Relaxed crystal structures

MgHfTe3 (Fddd), relaxed in r2SCAN+rVV10:
{"group": "Fddd", "origin": 2, "cell": {"a": 8.126, "b": 11.513, "c": 25.236}, "sites": [["Mg", "16g", 0.125, 0.125, 0.0477], ["Hf", "16g", 0.125, 0.125, 0.3762], ["Te", "16e", 0.3872, 0.125, 0.125], ["Te", "32h", 0.1225, 0.3766, 0.2062]]}

ScInTe3 (Fddd), relaxed in r2SCAN+rVV10:
{"group": "Fddd", "origin": 2, "cell": {"a": 8.4, "b": 11.541, "c": 25.885}, "sites": [["In", "16g", 0.125, 0.125, 0.0507], ["Sc", "16g", 0.125, 0.125, 0.3744], ["Te", "16e", 0.3968, 0.125, 0.125], ["Te", "32h", 0.1251, 0.3697, 0.2058]]}

AgSn3SbTe5 (R3m), relaxed in r2SCAN+rVV10:
{"group": "R3m", "cell": {"a": 4.404, "c": 54.123}, "sites": [["Ag", "3a", 0, 0, 0], ["Sb", "3a", 0, 0, 0.3957], ["Sn", "3a", 0, 0, 0.7991], ["Sn", "3a", 0, 0, 0.2023], ["Sn", "3a", 0, 0, 0.6049], ["Te", "3a", 0, 0, 0.696], ["Te", "3a", 0, 0, 0.0948], ["Te", "3a", 0, 0, 0.4972], ["Te", "3a", 0, 0, 0.9001], ["Te", "3a", 0, 0, 0.3029]]}

NaSn3SbTe5 (R3m), relaxed in r2SCAN+rVV10:
{"group": "R3m", "cell": {"a": 4.427, "c": 56.181}, "sites": [["Na", "3a", 0, 0, 0], ["Sb", "3a", 0, 0, 0.4001], ["Sn", "3a", 0, 0, 0.8015], ["Sn", "3a", 0, 0, 0.2023], ["Sn", "3a", 0, 0, 0.6027], ["Te", "3a", 0, 0, 0.7023], ["Te", "3a", 0, 0, 0.0978], ["Te", "3a", 0, 0, 0.498], ["Te", "3a", 0, 0, 0.8983], ["Te", "3a", 0, 0, 0.2987]]}

LiSn3SbTe5 (R3m), relaxed in r2SCAN+rVV10:
{"group": "R3m", "cell": {"a": 4.4, "c": 54.688}, "sites": [["Li", "3a", 0, 0, 0], ["Sb", "3a", 0, 0, 0.3974], ["Sn", "3a", 0, 0, 0.8009], ["Sn", "3a", 0, 0, 0.2038], ["Sn", "3a", 0, 0, 0.6062], ["Te", "3a", 0, 0, 0.6984], ["Te", "3a", 0, 0, 0.0963], ["Te", "3a", 0, 0, 0.4985], ["Te", "3a", 0, 0, 0.901], ["Te", "3a", 0, 0, 0.3037]]}

AgGe3SbTe5 (R3m), relaxed in r2SCAN+rVV10:
{"group": "R3m", "cell": {"a": 4.23, "c": 52.627}, "sites": [["Ag", "3a", 0, 0, 0], ["Sb", "3a", 0, 0, 0.4001], ["Ge", "3a", 0, 0, 0.805], ["Ge", "3a", 0, 0, 0.2048], ["Ge", "3a", 0, 0, 0.6037], ["Te", "3a", 0, 0, 0.6975], ["Te", "3a", 0, 0, 0.1012], ["Te", "3a", 0, 0, 0.5002], ["Te", "3a", 0, 0, 0.8997], ["Te", "3a", 0, 0, 0.2991]]}

AgSn3SbTe5 (Cm), relaxed in r2SCAN+rVV10:
{"group": "Cm", "cell": {"a": 14.639, "b": 4.412, "c": 10.735, "beta": 119.4}, "sites": [["Ag", "2a", 0, 0, 0], ["Sb", "2a", 0.8054, 0, 0.192], ["Sn", "2a", 0.6066, 0, 0.4056], ["Sn", "2a", 0.3947, 0, 0.5975], ["Sn", "2a", 0.1988, 0, 0.8086], ["Te", "2a", 0.0062, 0, 0.4952], ["Te", "2a", 0.8087, 0, 0.7069], ["Te", "2a", 0.603, 0, 0.9115], ["Te", "2a", 0.4078, 0, 0.0947], ["Te", "2a", 0.2059, 0, 0.2883]]}

AgSn3SbTe5 (P3m1), relaxed in r2SCAN+rVV10:
{"group": "P3m1", "cell": {"a": 4.447, "c": 18.43}, "sites": [["Te", "1a", 0, 0, 0], ["Sb", "1b", "1/3", "2/3", 0.0878], ["Te", "1c", "2/3", "1/3", 0.1882], ["Sn", "1a", 0, 0, 0.2913], ["Te", "1b", "1/3", "2/3", 0.388], ["Sn", "1c", "2/3", "1/3", 0.4926], ["Te", "1a", 0, 0, 0.5877], ["Sn", "1b", "1/3", "2/3", 0.6915], ["Te", "1c", "2/3", "1/3", 0.7878], ["Ag", "1a", 0, 0, 0.851]]}
